Relaxed surfaces of BiLi7Ba (P3m1)

Miller indices refer to the conventional cell with roughly a = 4.8 Å, c = 11.4 Å. A slab's termination, or an adsorbate's site, needn't be the most stable one. Unless it was free, the lattice is the bulk crystal's, which may come from another functional.

A (0001) slab (1 Ba, 1 Bi and 7 Li atoms), relaxed in RPBE with the first 4 atoms held:
9
Lattice="4.8503 0 0 -2.4252 4.2005 0 0 0 25.1154" pbc="T T F"
Li 2.425 1.4 10.834
Bi 0 0 11.739
Li 0 2.8 12.791
Li 2.425 1.4 13.746
Li 2.425 1.4 7.644
Li 0 0 8.878
Li 0 2.8 9.778
Li 0 0 14.622
Ba 0 2.8 17.12

A (0001) slab (1 Ba, 1 Bi and 7 Li atoms), relaxed in RPBE with the first 5 atoms held:
9
Lattice="4.8503 0 0 -2.4252 4.2005 0 0 0 25.1154" pbc="T T F"
Ba 0 2.8 6.746
Li 0 0 9.243
Li 2.425 1.4 10.12
Li 0 2.8 11.074
Bi 0 0 12.126
Li 2.425 1.4 13.129
Li 0 2.8 14.093
Li 0 0 15.001
Li 2.425 1.4 16.259

A (0001) slab with N added as an adsorbate (3 Ba, 3 Bi, 21 Li and 1 N atoms), relaxed in RPBE with the first 21 atoms held:
28
Lattice="0 8.401 0 -7.2755 4.2005 0 0 0 25.1154" pbc="T T F"
Li -2.425 1.4 6.394
Li -4.85 5.601 6.394
Li 0 5.601 6.394
Li 0 0 7.628
Li -2.425 4.201 7.628
Li -4.85 8.401 7.628
Li -4.85 2.8 8.528
Li 0 2.8 8.528
Li -2.425 7.001 8.528
Li -2.425 1.4 9.584
Li -4.85 5.601 9.584
Li 0 5.601 9.584
Bi 0 0 10.489
Bi -2.425 4.201 10.489
Bi -4.85 8.401 10.489
Li -4.85 2.8 11.541
Li 0 2.8 11.541
Li -2.425 7.001 11.541
Li -2.425 1.4 12.496
Li -4.85 5.601 12.496
Li 0 5.601 12.496
Li -2.425 4.201 13.39
Li -4.85 8.401 13.39
Li 0 0 13.557
N 0 0 15.549
Ba 0 2.407 15.876
Ba -5.191 2.997 15.876
Ba -2.085 7.197 15.876

A (0001) slab (3 Ba, 3 Bi and 21 Li atoms), relaxed in RPBE with the first 21 atoms held:
27
Lattice="0 8.401 0 -7.2755 4.2005 0 0 0 25.1154" pbc="T T F"
Li -2.425 1.4 6.394
Li -4.85 5.601 6.394
Li 0 5.601 6.394
Li 0 0 7.628
Li -2.425 4.201 7.628
Li -4.85 8.401 7.628
Li -4.85 2.8 8.528
Li 0 2.8 8.528
Li -2.425 7.001 8.528
Li -2.425 1.4 9.584
Li -4.85 5.601 9.584
Li 0 5.601 9.584
Bi 0 0 10.489
Bi -2.425 4.201 10.489
Bi -4.85 8.401 10.489
Li -4.85 2.8 11.541
Li 0 2.8 11.541
Li -2.425 7.001 11.541
Li -2.425 1.4 12.496
Li -4.85 5.601 12.496
Li 0 5.601 12.496
Li 0 0 13.385
Li -2.425 4.201 13.387
Li -4.85 8.401 13.387
Ba -4.853 2.802 15.908
Ba 0 2.797 15.908
Ba -2.422 7.003 15.908
